Relaxed structures: P4/mmm TiAlN2(001) [rock salt (100)] on I4/mcm Mo2B(211)

8 cells of TiAlN2(001) on 2 of Mo2B(211), with [1-10] along [11-3]; the film is strained by −0.9% and −2.1% in the plane and +1.5% along its normal. The learned potential PET-MAD placed the film on the substrate, for up to three pairs of terminations. DFT then relaxed up to 6 Å on each side of the interface, with the rest of the substrate held and the rest of the film rigid, and the same atoms of each slab alone.

The interface (24 Al, 24 B, 48 Mo, 48 N and 24 Ti atoms), relaxed in r2SCAN+rVV10:
168
Lattice="3.7016 7.242 0 -5.4545 7.242 0 0 0 38.4" pbc="T T F"
B 0.954 3.382 7.003
B 0.078 10.623 7.003
Mo -1.217 6.933 7.188
Mo 3.361 6.933 7.188
Mo -1.343 3.886 7.276
Mo -2.219 11.128 7.276
Mo -3.327 8.633 7.422
Mo 1.251 8.633 7.422
B -0.086 2.003 7.507
B -0.962 9.245 7.507
Mo -3.577 5.62 7.613
Mo 1.001 5.62 7.613
B -2.508 7.12 9.066
B 2.07 7.12 9.066
Mo 0.91 3.437 9.243
Mo 0.033 10.679 9.243
Mo -4.753 7.688 9.415
Mo -0.175 7.688 9.415
Mo -1.277 5.149 9.47
Mo -2.154 12.391 9.47
Mo -1.42 2.196 9.791
Mo -2.297 9.438 9.791
B -3.527 5.734 9.941
B 1.051 5.734 9.941
B -0.363 3.786 11.197
B -1.24 11.028 11.197
Mo -2.435 7.222 11.354
Mo 2.143 7.222 11.354
Mo 0.796 1.82 11.69
Mo -2.599 4.218 11.658
Mo 1.979 4.218 11.658
Mo -0.081 9.062 11.69
Mo -0.179 6.054 12.043
Mo -1.056 13.296 12.043
B -1.493 2.159 12.219
B -2.37 9.401 12.219
B -3.604 7.692 13.316
B 0.974 7.692 13.316
Mo -0.34 3.797 13.492
Mo -1.217 11.039 13.492
Mo -0.431 0.803 13.839
Mo -2.524 5.649 13.902
Mo 2.064 5.638 13.888
Mo -1.298 8.049 13.858
Mo -3.494 9.868 14.225
Mo 1.042 9.877 14.21
B -1.02 13.317 14.339
B -0.203 6.055 14.371
B -1.568 4.202 15.581
B -2.441 11.389 15.631
Mo -3.668 7.662 15.75
Mo 0.902 7.672 15.672
Mo -0.356 2.219 16.043
Mo 0.758 4.676 16
Mo -0.121 11.897 16.097
Mo -1.256 9.448 16.183
Mo 3.2 6.427 16.276
Mo -1.44 6.514 16.384
B -3.464 9.962 16.545
B 1.102 9.988 16.482
B -4.915 7.91 17.822
Mo -1.516 4.315 17.892
B -0.425 7.96 17.905
Mo -2.482 11.516 17.964
Mo 2.006 8.443 18.057
Mo 0.848 6.06 18.153
Mo 0.578 2.99 18.375
B 3.157 6.546 18.421
Mo -2.599 8.603 18.422
Mo -3.8 5.964 18.461
Mo 0.059 10.154 18.59
B -1.417 6.537 18.669
Ti -0.461 8.054 20.377
Ti -2.352 4.575 20.572
Ti 0.392 5.375 20.569
Ti 3.121 6.358 20.565
Ti 2.293 9.082 20.592
Ti -1.421 10.879 20.63
Ti -3.217 7.225 20.729
Ti 1.357 2.679 20.776
N -2.286 9.018 20.831
N 0.416 9.944 20.808
N -0.489 3.596 20.851
N -0.481 12.69 20.864
N 0.379 0.879 21.047
N 2.243 4.539 21.024
N 1.323 7.24 20.983
N -1.384 6.32 21.078
Al 0.428 9.935 22.808
Al 0.362 0.881 22.94
Al -0.525 3.618 22.886
Al 2.243 4.542 22.932
Al 1.319 7.24 22.883
Al -2.28 9.028 22.885
Al -0.462 12.664 22.877
N 1.323 2.7 23.027
N -2.353 4.489 22.995
Al -1.384 6.332 22.951
N -3.231 7.229 23.026
N -0.486 8.168 23.047
N 2.243 9.066 23.026
N -1.37 10.845 22.993
N 0.414 5.408 23.07
N 3.17 6.323 23.063
Ti 1.317 2.706 25.102
Ti -2.346 4.504 25.103
Ti 0.413 5.417 25.112
Ti 3.167 6.325 25.11
Ti -3.239 7.233 25.107
Ti -0.484 8.152 25.113
Ti 2.251 9.052 25.106
Ti -1.38 10.849 25.107
N 0.385 0.898 25.157
N -0.514 3.611 25.168
N 2.244 4.513 25.165
N -1.414 6.326 25.153
N 1.337 7.234 25.172
N -2.314 9.043 25.165
N 0.436 9.95 25.205
N -0.462 12.663 25.163
Al 0.388 0.896 27.257
N 1.313 2.706 27.257
Al -0.513 3.612 27.257
N -2.339 4.517 27.257
Al 2.239 4.517 27.257
N 0.413 5.422 27.257
Al -1.414 6.327 27.257
N 3.164 6.327 27.257
N -3.24 7.232 27.257
Al 1.338 7.233 27.257
N -0.488 8.138 27.257
Al -2.315 9.043 27.257
N 2.263 9.043 27.257
Al 0.437 9.948 27.257
N -1.389 10.854 27.257
Al -0.464 12.664 27.257
N 0.388 0.895 29.362
Ti 1.313 2.706 29.364
N -0.513 3.611 29.362
Ti -2.34 4.516 29.364
N 2.239 4.516 29.362
Ti 0.412 5.422 29.364
N -1.414 6.327 29.362
Ti 3.164 6.327 29.364
Ti -3.241 7.232 29.364
N 1.338 7.232 29.362
Ti -0.489 8.137 29.364
N -2.315 9.043 29.362
Ti 2.263 9.043 29.364
N 0.437 9.948 29.362
Ti -1.39 10.853 29.364
N -0.464 12.664 29.362
Al 0.387 0.898 31.463
Al -0.514 3.614 31.463
Al 2.238 4.519 31.463
Al -1.415 6.33 31.463
Al 1.337 7.235 31.463
Al -2.316 9.045 31.463
Al 0.436 9.951 31.463
Al -0.465 12.666 31.463
N 1.308 2.707 31.55
N -2.345 4.517 31.55
N 0.407 5.423 31.55
N 3.159 6.328 31.55
N -3.246 7.233 31.55
N -0.494 8.138 31.55
N 2.258 9.044 31.55
N -1.395 10.854 31.55

The slab of I4/mcm Mo2B(211) alone (24 B and 48 Mo atoms), relaxed in r2SCAN+rVV10:
72
Lattice="3.7016 7.242 0 -5.4545 7.242 0 0 0 25.6" pbc="T T F"
B 0.954 3.382 7.032
B 0.078 10.623 7.032
Mo -1.217 6.933 7.216
Mo 3.361 6.933 7.216
Mo -1.343 3.886 7.305
Mo -2.219 11.128 7.305
B -0.086 2.003 7.536
Mo -3.327 8.633 7.451
Mo 1.251 8.633 7.451
B -0.962 9.245 7.536
Mo -3.577 5.62 7.641
Mo 1.001 5.62 7.641
B -2.508 7.12 9.095
B 2.07 7.12 9.095
Mo 0.91 3.437 9.272
Mo 0.033 10.679 9.272
Mo -4.753 7.688 9.443
Mo -0.175 7.688 9.443
Mo -1.277 5.149 9.498
Mo -2.154 12.391 9.498
Mo -1.42 2.196 9.82
Mo -2.297 9.438 9.82
B -3.527 5.734 9.969
B 1.051 5.734 9.969
B -0.363 3.786 11.226
B -1.24 11.028 11.226
Mo -2.435 7.222 11.383
Mo 2.143 7.222 11.383
Mo 0.796 1.82 11.719
Mo -2.599 4.218 11.686
Mo 1.979 4.218 11.686
Mo -0.081 9.062 11.719
Mo -0.179 6.054 12.071
Mo -1.056 13.296 12.071
B -1.493 2.159 12.247
B -2.37 9.401 12.247
B -3.604 7.692 13.345
B 0.974 7.692 13.345
Mo -0.34 3.797 13.521
Mo -1.217 11.039 13.521
Mo -0.423 0.794 13.87
Mo -2.522 5.637 13.925
Mo 2.056 5.637 13.925
Mo -1.3 8.036 13.87
Mo -3.517 9.873 14.25
Mo 1.061 9.873 14.25
B -0.173 6.053 14.389
B -1.05 13.295 14.389
B -1.537 4.168 15.642
B -2.414 11.41 15.642
Mo -3.677 7.659 15.789
Mo 0.901 7.659 15.789
Mo 0.781 4.684 16.086
Mo -0.095 11.926 16.086
Mo -0.343 2.182 16.169
Mo -1.22 9.424 16.169
Mo -1.396 6.452 16.343
Mo 3.182 6.452 16.343
B -3.468 9.969 16.533
B 1.11 9.969 16.533
Mo -1.505 4.23 17.989
Mo -2.382 11.472 17.989
B -5.021 7.841 18.163
B -0.443 7.841 18.163
Mo -2.652 8.413 18.165
Mo 1.926 8.413 18.165
Mo -3.741 5.96 18.294
Mo 0.838 5.96 18.294
Mo 0.702 2.917 18.392
Mo -0.175 10.159 18.392
B -1.429 6.432 18.613
B 3.15 6.432 18.613

The strained slab of P4/mmm TiAlN2(001) [rock salt (100)] alone (24 Al, 48 N and 24 Ti atoms), relaxed in r2SCAN+rVV10:
96
Lattice="3.7016 7.242 0 -5.4545 7.242 0 0 0 24" pbc="T T F"
N 0.38 0.913 6.661
Ti 1.306 2.723 6.715
N -0.521 3.628 6.661
Ti -2.347 4.534 6.715
N 2.231 4.534 6.661
Ti 0.405 5.439 6.715
N -1.422 6.344 6.661
Ti 3.156 6.344 6.715
Ti -3.248 7.249 6.715
N 1.33 7.249 6.661
Ti -0.496 8.155 6.715
N -2.322 9.06 6.661
Ti 2.256 9.06 6.715
N 0.429 9.965 6.661
Ti -1.397 10.87 6.715
N -0.472 12.681 6.661
Al 0.381 0.912 8.774
N 1.306 2.723 8.765
Al -0.52 3.628 8.774
N -2.347 4.533 8.765
Al 2.231 4.533 8.774
N 0.405 5.439 8.765
Al -1.421 6.344 8.774
N 3.157 6.344 8.765
N -3.248 7.249 8.765
Al 1.331 7.249 8.774
N -0.496 8.154 8.765
Al -2.322 9.06 8.774
N 2.256 9.06 8.765
Al 0.429 9.965 8.774
N -1.397 10.87 8.765
Al -0.471 12.681 8.774
N 0.381 0.913 10.882
Ti 1.306 2.723 10.885
N -0.52 3.628 10.883
Ti -2.346 4.534 10.885
N 2.232 4.534 10.883
Ti 0.405 5.439 10.885
N -1.421 6.344 10.883
Ti 3.157 6.344 10.885
Ti -3.247 7.249 10.885
N 1.331 7.249 10.883
Ti -0.496 8.154 10.885
N -2.322 9.06 10.883
Ti 2.256 9.06 10.885
N 0.43 9.965 10.883
Ti -1.396 10.87 10.885
N -0.471 12.681 10.883
Al 0.382 0.913 13
N 1.307 2.723 13
Al -0.519 3.628 13
N -2.346 4.534 13
Al 2.232 4.534 13
N 0.406 5.439 13
Al -1.42 6.344 13
N 3.158 6.344 13
N -3.247 7.249 13
Al 1.331 7.249 13
N -0.495 8.155 13
Al -2.321 9.06 13
N 2.257 9.06 13
Al 0.43 9.965 13
N -1.396 10.87 13
Al -0.471 12.681 13
N 0.381 0.912 15.105
Ti 1.306 2.723 15.108
N -0.52 3.628 15.105
Ti -2.346 4.533 15.108
N 2.232 4.533 15.105
Ti 0.405 5.438 15.108
N -1.421 6.344 15.105
Ti 3.157 6.344 15.108
Ti -3.247 7.249 15.108
N 1.331 7.249 15.105
Ti -0.496 8.154 15.108
N -2.322 9.059 15.105
Ti 2.256 9.059 15.108
N 0.43 9.965 15.105
Ti -1.396 10.87 15.108
N -0.471 12.68 15.105
Al 0.381 0.915 17.207
Al -0.52 3.631 17.207
Al 2.231 4.536 17.207
Al -1.421 6.346 17.207
Al 1.33 7.252 17.207
Al -2.322 9.062 17.207
Al 0.429 9.967 17.207
Al -0.472 12.683 17.207
N 1.301 2.724 17.294
N -2.351 4.534 17.294
N 0.4 5.439 17.294
N 3.152 6.344 17.294
N -3.252 7.25 17.294
N -0.501 8.155 17.294
N 2.251 9.06 17.294
N -1.402 10.871 17.294

The interface (24 Al, 24 B, 48 Mo, 48 N and 24 Ti atoms), relaxed in r2SCAN+rVV10:
168
Lattice="3.7016 7.242 0 -5.4545 7.242 0 0 0 38.4" pbc="T T F"
B 0.954 3.382 7.028
B 0.078 10.623 7.028
Mo -1.217 6.933 7.213
Mo 3.361 6.933 7.213
Mo -1.343 3.886 7.301
Mo -2.219 11.128 7.301
Mo -3.327 8.633 7.448
Mo 1.251 8.633 7.448
B -0.086 2.003 7.532
B -0.962 9.245 7.532
Mo -3.577 5.62 7.638
Mo 1.001 5.62 7.638
B -2.508 7.12 9.091
B 2.07 7.12 9.091
Mo 0.91 3.437 9.268
Mo 0.033 10.679 9.268
Mo -4.753 7.688 9.44
Mo -0.175 7.688 9.44
Mo -1.277 5.149 9.495
Mo -2.154 12.391 9.495
Mo -1.42 2.196 9.817
Mo -2.297 9.438 9.817
B -3.527 5.734 9.966
B 1.051 5.734 9.966
B -0.363 3.786 11.223
B -1.24 11.028 11.223
Mo -2.435 7.222 11.38
Mo 2.143 7.222 11.38
Mo 0.796 1.82 11.716
Mo -2.599 4.218 11.683
Mo 1.979 4.218 11.683
Mo -0.081 9.062 11.716
Mo -0.179 6.054 12.068
Mo -1.056 13.296 12.068
B -1.493 2.159 12.244
B -2.37 9.401 12.244
B -3.604 7.692 13.342
B 0.974 7.692 13.342
Mo -0.34 3.797 13.518
Mo -1.217 11.039 13.518
Mo -0.421 0.808 13.876
Mo -2.513 5.639 13.902
Mo 2.047 5.65 13.919
Mo -1.31 8.041 13.868
Mo -3.529 9.872 14.245
Mo 1.077 9.859 14.263
B -0.163 6.076 14.375
B -1.085 13.271 14.389
B -2.426 11.447 15.604
B -1.552 4.129 15.671
Mo -3.677 7.651 15.682
Mo 0.887 7.664 15.789
Mo -0.094 11.916 16.039
Mo 0.761 4.66 16.092
Mo -1.224 9.455 16.102
Mo -0.384 2.17 16.252
Mo -1.382 6.41 16.344
Mo 3.164 6.511 16.362
B -3.497 9.975 16.514
B 1.106 9.952 16.597
B -0.384 7.875 17.918
Mo -2.437 11.533 17.904
Mo -1.564 4.213 18.032
Mo -2.632 8.412 18.033
B -5.037 7.91 18.072
Mo -3.764 6.004 18.188
Mo 0.821 5.945 18.368
Mo 1.896 8.542 18.425
Mo -0.317 10.196 18.434
B -1.424 6.473 18.507
Mo 0.838 2.906 18.558
B 3.127 6.496 18.59
Al -5.044 7.842 20.44
Al 2.229 4.386 20.559
Al -1.416 6.146 20.641
Al -2.205 8.854 20.605
Al -0.598 3.416 20.734
Al -0.461 12.367 20.67
N 1.227 2.526 20.895
Al 1.354 7.028 20.896
Al 0.498 9.679 20.926
N 0.44 5.284 20.987
N -3.264 7.038 21.009
N 2.267 8.764 20.963
N -1.34 10.613 20.962
N -2.285 4.321 21.071
N -0.487 7.908 21.114
N -2.266 13.327 21.108
Ti -4.142 9.727 22.887
Ti 0.432 5.197 23.011
Ti -3.249 7.021 22.981
Ti -1.391 10.635 23.041
Ti -2.26 13.346 23.036
Ti -2.33 4.321 23.061
Ti -0.509 7.913 23.055
Ti 2.305 8.813 23.059
N 0.456 9.727 23.124
N -0.5 3.392 23.162
N -1.414 6.115 23.22
N 1.352 7.012 23.173
N -5.046 7.923 23.237
N -2.325 8.835 23.195
N -3.216 11.529 23.195
N -0.452 12.441 23.207
Al -0.489 3.391 25.204
Al -1.411 6.113 25.22
Al 1.35 7.006 25.211
Al -5.043 7.925 25.218
Al -2.328 8.827 25.206
Al 0.444 9.727 25.212
Al -3.216 11.528 25.205
Al -0.459 12.45 25.222
N -2.33 4.286 25.268
N 0.417 5.205 25.259
N -3.23 7.014 25.281
N -0.474 7.926 25.273
N 2.267 8.827 25.252
N -4.137 9.735 25.266
N -1.376 10.63 25.257
N -2.287 13.345 25.282
N -0.504 3.392 27.377
Ti -2.331 4.297 27.377
Ti 0.421 5.203 27.377
N -1.405 6.108 27.377
Ti -3.232 7.013 27.377
N 1.347 7.013 27.377
N -5.058 7.918 27.377
Ti -0.48 7.918 27.377
N -2.306 8.823 27.377
Ti 2.272 8.823 27.377
Ti -4.133 9.729 27.377
N 0.446 9.729 27.377
Ti -1.381 10.634 27.377
N -3.207 11.539 27.377
N -0.455 12.445 27.377
Ti -2.282 13.35 27.377
Al -0.504 3.393 29.475
N -2.333 4.298 29.476
N 0.419 5.203 29.476
Al -1.405 6.109 29.475
N -3.234 7.014 29.476
Al 1.346 7.014 29.475
Al -5.058 7.919 29.475
N -0.482 7.919 29.476
Al -2.306 8.825 29.475
N 2.27 8.824 29.476
N -4.134 9.729 29.476
Al 0.445 9.73 29.475
N -1.383 10.635 29.476
Al -3.207 11.54 29.475
Al -0.456 12.446 29.475
N -2.284 13.35 29.476
Ti -2.334 4.297 31.503
Ti 0.418 5.202 31.503
Ti -3.235 7.013 31.503
Ti -0.483 7.918 31.503
Ti 2.269 8.823 31.503
Ti -4.135 9.729 31.503
Ti -1.384 10.634 31.503
Ti -2.285 13.35 31.503
N -0.507 3.393 31.565
N -1.407 6.108 31.565
N 1.344 7.014 31.565
N -5.06 7.919 31.565
N -2.308 8.824 31.565
N 0.443 9.729 31.565
N -3.209 11.54 31.565
N -0.458 12.445 31.565

The strained slab of P4/mmm TiAlN2(001) [rock salt (100)] alone (24 Al, 48 N and 24 Ti atoms), relaxed in r2SCAN+rVV10:
96
Lattice="3.7016 7.242 0 -5.4545 7.242 0 0 0 24" pbc="T T F"
N -2.352 4.274 6.67
N 0.4 5.179 6.67
N -3.253 6.989 6.67
N -0.501 7.895 6.67
N 2.251 8.8 6.67
N -4.154 9.705 6.67
N -1.402 10.61 6.67
N -2.303 13.326 6.67
Al -0.526 3.369 6.774
Al -1.427 6.084 6.774
Al 1.325 6.989 6.774
Al -5.079 7.895 6.774
Al -2.327 8.8 6.774
Al 0.424 9.705 6.774
Al -3.228 11.516 6.774
Al -0.477 12.421 6.774
N -0.526 3.368 8.854
Ti -2.352 4.274 8.856
Ti 0.4 5.179 8.856
N -1.427 6.084 8.854
Ti -3.253 6.989 8.856
N 1.325 6.989 8.854
N -5.079 7.895 8.854
Ti -0.501 7.895 8.856
N -2.328 8.8 8.854
Ti 2.251 8.8 8.856
Ti -4.154 9.705 8.856
N 0.424 9.705 8.854
Ti -1.402 10.61 8.856
N -3.228 11.516 8.854
N -0.477 12.421 8.854
Ti -2.303 13.326 8.856
Al -0.525 3.368 10.973
N -2.352 4.274 10.988
N 0.4 5.179 10.988
Al -1.426 6.084 10.973
N -3.253 6.989 10.988
Al 1.325 6.989 10.973
Al -5.079 7.894 10.973
N -0.501 7.895 10.988
Al -2.327 8.8 10.973
N 2.251 8.8 10.988
N -4.154 9.705 10.988
Al 0.425 9.705 10.973
N -1.402 10.61 10.988
Al -3.228 11.515 10.973
Al -0.476 12.421 10.973
N -2.303 13.326 10.988
N -0.525 3.368 13.103
Ti -2.352 4.274 13.103
Ti 0.4 5.179 13.103
N -1.426 6.084 13.103
Ti -3.252 6.989 13.103
N 1.326 6.989 13.103
N -5.079 7.894 13.103
Ti -0.501 7.895 13.103
N -2.327 8.8 13.103
Ti 2.251 8.8 13.103
Ti -4.153 9.705 13.103
N 0.425 9.705 13.103
Ti -1.402 10.61 13.103
N -3.228 11.515 13.103
N -0.476 12.421 13.103
Ti -2.303 13.326 13.103
Al -0.525 3.369 15.201
N -2.354 4.274 15.202
N 0.398 5.179 15.202
Al -1.426 6.085 15.201
N -3.254 6.99 15.202
Al 1.325 6.99 15.201
Al -5.079 7.895 15.201
N -0.503 7.895 15.202
Al -2.327 8.801 15.201
N 2.249 8.8 15.202
N -4.155 9.706 15.202
Al 0.424 9.706 15.201
N -1.404 10.611 15.202
Al -3.228 11.516 15.201
Al -0.477 12.422 15.201
N -2.305 13.326 15.202
Ti -2.355 4.273 17.229
Ti 0.397 5.178 17.229
Ti -3.255 6.989 17.229
Ti -0.504 7.894 17.229
Ti 2.248 8.8 17.229
Ti -4.156 9.705 17.229
Ti -1.405 10.61 17.229
Ti -2.306 13.326 17.229
N -0.528 3.369 17.291
N -1.428 6.085 17.291
N 1.323 6.99 17.291
N -5.081 7.895 17.291
N -2.329 8.8 17.291
N 0.422 9.706 17.291
N -3.23 11.516 17.291
N -0.479 12.421 17.291
